Relaxed structures: Fm-3m Ir(110) on Fm-3m DyH2(110)

2 cells of Ir(110) on 1 of DyH2(110), with [001] along [1-10]; the film is strained by −4.7% and −4.7% in the plane and +3.8% along its normal. The learned potential PET-MAD placed the film on the substrate, for up to three pairs of terminations. DFT then relaxed up to 6 Å on each side of the interface, with the rest of the substrate held and the rest of the film rigid, and the same atoms of each slab alone.

The interface (7 Dy, 14 H and 18 Ir atoms), relaxed in r2SCAN+rVV10:
39
Lattice="3.6545 0 0 0 5.1682 0 0 0 38.4" pbc="T T F"
H 1.835 1.234 7.192
H 1.838 3.935 7.192
Dy 0.01 5.166 7.505
Dy 1.831 2.584 9.116
H 0.004 1.304 9.168
H 0.002 3.865 9.171
H 1.827 1.314 11.004
H 1.827 3.856 11
Dy 0.001 5.168 11.016
H 0 1.292 12.841
Dy 1.827 2.584 12.841
H 0 3.876 12.841
Dy 3.653 0.001 14.692
H 1.825 1.303 14.662
H 1.825 3.866 14.662
Dy 1.824 2.585 16.444
H 3.651 1.334 16.501
H 3.651 3.836 16.502
Dy 3.65 0.002 18.282
H 1.823 1.356 18.371
H 1.823 3.816 18.371
Ir 1.822 1.322 20.055
Ir 1.822 3.851 20.055
Ir 3.649 0.003 21.372
Ir 3.649 2.587 21.484
Ir 1.822 1.286 22.795
Ir 1.822 3.887 22.795
Ir 3.649 2.587 24.239
Ir 3.649 0.003 24.253
Ir 1.822 1.295 25.66
Ir 1.822 3.879 25.66
Ir 3.65 0.004 27.026
Ir 3.65 2.588 27.026
Ir 1.823 1.295 28.445
Ir 1.823 3.88 28.445
Ir 3.652 0.004 29.886
Ir 3.652 2.588 29.886
Ir 1.827 1.295 31.191
Ir 1.827 3.879 31.191

The slab of Fm-3m DyH2(110) alone (7 Dy and 14 H atoms), relaxed in r2SCAN+rVV10:
21
Lattice="3.6545 0 0 0 5.1682 0 0 0 25.6" pbc="T T F"
H 1.835 1.234 7.159
H 1.838 3.935 7.158
Dy 0.01 5.166 7.472
H 0.004 1.304 9.135
Dy 1.831 2.584 9.082
H 0.002 3.865 9.138
H 1.827 1.314 10.97
H 1.827 3.856 10.967
Dy 0.001 5.168 10.983
H 0 1.292 12.807
Dy 1.827 2.584 12.807
H 0 3.876 12.807
Dy 3.654 0 14.636
H 1.826 1.313 14.622
H 1.826 3.855 14.622
H 3.653 1.326 16.452
Dy 1.825 2.584 16.484
H 3.653 3.842 16.452
Dy 3.652 0 18.087
H 1.825 1.251 18.361
H 1.825 3.917 18.36

The strained slab of Fm-3m Ir(110) alone (18 Ir atoms), relaxed in r2SCAN+rVV10:
18
Lattice="3.6545 0 0 0 5.1682 0 0 0 25.6" pbc="T T F"
Ir 1.823 1.294 7.278
Ir 1.823 3.878 7.278
Ir 3.65 0.002 8.579
Ir 3.65 2.586 8.579
Ir 1.823 1.295 10.029
Ir 1.823 3.879 10.029
Ir 3.649 0.003 11.422
Ir 3.649 2.587 11.422
Ir 1.822 1.295 12.811
Ir 1.822 3.88 12.811
Ir 3.649 0.004 14.177
Ir 3.649 2.588 14.177
Ir 1.823 1.296 15.596
Ir 1.823 3.88 15.596
Ir 3.652 0.004 17.037
Ir 3.652 2.589 17.037
Ir 1.827 1.296 18.342
Ir 1.827 3.88 18.342
